Relaxed structures from a DFT study of cyclo[CH2CHCHCHCHCH] adsorbed on Al-terminated γ-TiAl(110)

They can include metastable forms and reference structures, such as a clean host or a free molecule. Learned potentials proposed many of the starting structures, and made any amorphous part.

A slab (Al48C6H7Ti36), relaxed in rev-vdW-DF2 with the first 48 atoms held:
97
Lattice="12.1905 0 0 -4.0635 11.2331 0 0 0 25" pbc="T T F"
Al 0 1.404 6
Al 4.064 1.404 6
Al 8.127 1.404 6
Al 0 4.212 6
Al 4.064 4.212 6
Al 8.127 4.212 6
Al 0 7.021 6
Al 4.064 7.021 6
Al 8.127 7.021 6
Al 0 9.829 6
Al 4.064 9.829 6
Al 8.127 9.829 6
Ti 2.032 0 7.404
Ti 6.095 0 7.404
Ti 10.159 0 7.404
Ti 2.032 2.808 7.404
Ti 6.095 2.808 7.404
Ti 10.159 2.808 7.404
Ti -2.032 5.617 7.404
Ti 2.032 5.617 7.404
Ti 6.095 5.617 7.404
Ti -2.032 8.425 7.404
Ti 2.032 8.425 7.404
Ti 6.095 8.425 7.404
Al 0 1.404 8.808
Al 4.064 1.404 8.808
Al 8.127 1.404 8.808
Al 0 4.212 8.808
Al 4.064 4.212 8.808
Al 8.127 4.212 8.808
Al 0 7.021 8.808
Al 4.064 7.021 8.808
Al 8.127 7.021 8.808
Al 0 9.829 8.808
Al 4.064 9.829 8.808
Al 8.127 9.829 8.808
Ti 2.032 0 10.212
Ti 6.095 0 10.212
Ti 10.159 0 10.212
Ti 2.032 2.808 10.212
Ti 6.095 2.808 10.212
Ti 10.159 2.808 10.212
Ti -2.032 5.617 10.212
Ti 2.032 5.617 10.212
Ti 6.095 5.617 10.212
Ti -2.032 8.425 10.212
Ti 2.032 8.425 10.212
Ti 6.095 8.425 10.212
Al -0.002 1.409 11.639
Al 4.069 1.406 11.636
Al 8.127 1.396 11.625
Al -0.003 4.207 11.639
Al 4.069 4.21 11.636
Al 8.129 4.22 11.626
Al -0.003 7.014 11.636
Al 4.063 7.014 11.633
Al 8.129 7.03 11.627
Al 0.001 9.831 11.635
Al 4.059 9.821 11.626
Al 8.129 9.838 11.635
Ti 10.141 0.001 13.041
Ti 6.13 2.807 13.031
Ti 10.13 2.808 13.033
Ti 6.113 5.621 13.041
Ti 10.141 5.617 13.044
Ti -2.024 8.433 13.046
Ti 2.019 8.41 13.04
Ti 6.091 8.43 13.034
Ti 2.044 11.229 13.043
Ti 2.042 0.01 13.056
Ti 2.047 2.808 13.067
Ti 2.036 5.603 13.056
Al 8.117 7.047 14.34
Al 4.048 9.805 14.337
Al -0.024 1.411 14.369
Al 4.105 1.41 14.371
Al -0.026 4.202 14.37
Al 4.106 4.208 14.37
Al -0.009 7.007 14.367
Al 4.07 7.012 14.358
Al 0.009 9.831 14.366
Al 8.121 9.844 14.361
Al 8.107 1.382 14.527
Al 8.104 4.233 14.536
H 10.23 2.836 16.498
C 8.489 1.564 16.745
C 8.443 4.045 16.746
H 9.024 0.613 16.845
H 8.941 5.014 16.873
H 6.574 0.623 17.101
C 7.12 1.571 17.081
C 9.279 2.819 17.059
C 7.074 3.983 17.091
H 6.494 4.911 17.12
C 6.416 2.765 17.298
H 5.348 2.744 17.515
H 9.552 2.821 18.139

A slab (Al48C6H7Ti36), relaxed in rev-vdW-DF2 with the first 48 atoms held:
97
Lattice="12.1905 0 0 -4.0635 11.2331 0 0 0 25" pbc="T T F"
Al 0 1.404 6
Al 4.064 1.404 6
Al 8.127 1.404 6
Al 0 4.212 6
Al 4.064 4.212 6
Al 8.127 4.212 6
Al 0 7.021 6
Al 4.064 7.021 6
Al 8.127 7.021 6
Al 0 9.829 6
Al 4.064 9.829 6
Al 8.127 9.829 6
Ti 2.032 0 7.404
Ti 6.095 0 7.404
Ti 10.159 0 7.404
Ti 2.032 2.808 7.404
Ti 6.095 2.808 7.404
Ti 10.159 2.808 7.404
Ti -2.032 5.617 7.404
Ti 2.032 5.617 7.404
Ti 6.095 5.617 7.404
Ti -2.032 8.425 7.404
Ti 2.032 8.425 7.404
Ti 6.095 8.425 7.404
Al 0 1.404 8.808
Al 4.064 1.404 8.808
Al 8.127 1.404 8.808
Al 0 4.212 8.808
Al 4.064 4.212 8.808
Al 8.127 4.212 8.808
Al 0 7.021 8.808
Al 4.064 7.021 8.808
Al 8.127 7.021 8.808
Al 0 9.829 8.808
Al 4.064 9.829 8.808
Al 8.127 9.829 8.808
Ti 2.032 0 10.212
Ti 6.095 0 10.212
Ti 10.159 0 10.212
Ti 2.032 2.808 10.212
Ti 6.095 2.808 10.212
Ti 10.159 2.808 10.212
Ti -2.032 5.617 10.212
Ti 2.032 5.617 10.212
Ti 6.095 5.617 10.212
Ti -2.032 8.425 10.212
Ti 2.032 8.425 10.212
Ti 6.095 8.425 10.212
Al 0.007 1.408 11.645
Al 4.064 1.396 11.63
Al 8.123 1.407 11.646
Al 0.005 4.208 11.639
Al 4.065 4.225 11.626
Al 8.121 4.205 11.643
Al -0.002 7.013 11.633
Al 4.068 7.03 11.629
Al 8.124 7.015 11.636
Al -0.002 9.818 11.625
Al 4.066 9.839 11.638
Al 8.128 9.834 11.636
Ti 2.085 2.815 13.04
Ti 6.053 2.811 13.049
Ti 2.05 5.623 13.041
Ti -2.044 8.411 13.037
Ti 2.032 8.427 13.034
Ti 6.107 8.434 13.047
Ti -2.01 11.227 13.039
Ti 2.008 11.23 13.042
Ti 10.172 0.015 13.07
Ti 10.169 2.804 13.079
Ti 6.079 5.614 13.05
Ti 10.157 5.6 13.057
Al 4.066 7.046 14.348
Al -0.011 9.795 14.34
Al 0.071 1.417 14.391
Al 8.084 1.406 14.378
Al 0.033 4.213 14.362
Al 8.095 4.204 14.375
Al 0.002 7.011 14.356
Al 8.121 7.012 14.367
Al 4.057 9.84 14.364
Al 8.142 9.835 14.367
Al 4.031 4.248 14.521
Al 4.028 1.368 14.57
H 1.744 4.593 16.578
C 4.055 1.656 16.712
H 5.708 3.077 16.694
C 4.622 2.975 16.791
C 3.849 4.121 16.88
H 4.733 0.842 17
H 4.373 5.067 17.054
C 2.665 1.553 17.191
H 2.247 0.551 17.323
C 2.39 4.049 17.301
C 1.907 2.633 17.46
H 0.889 2.497 17.838
H 2.258 4.603 18.253
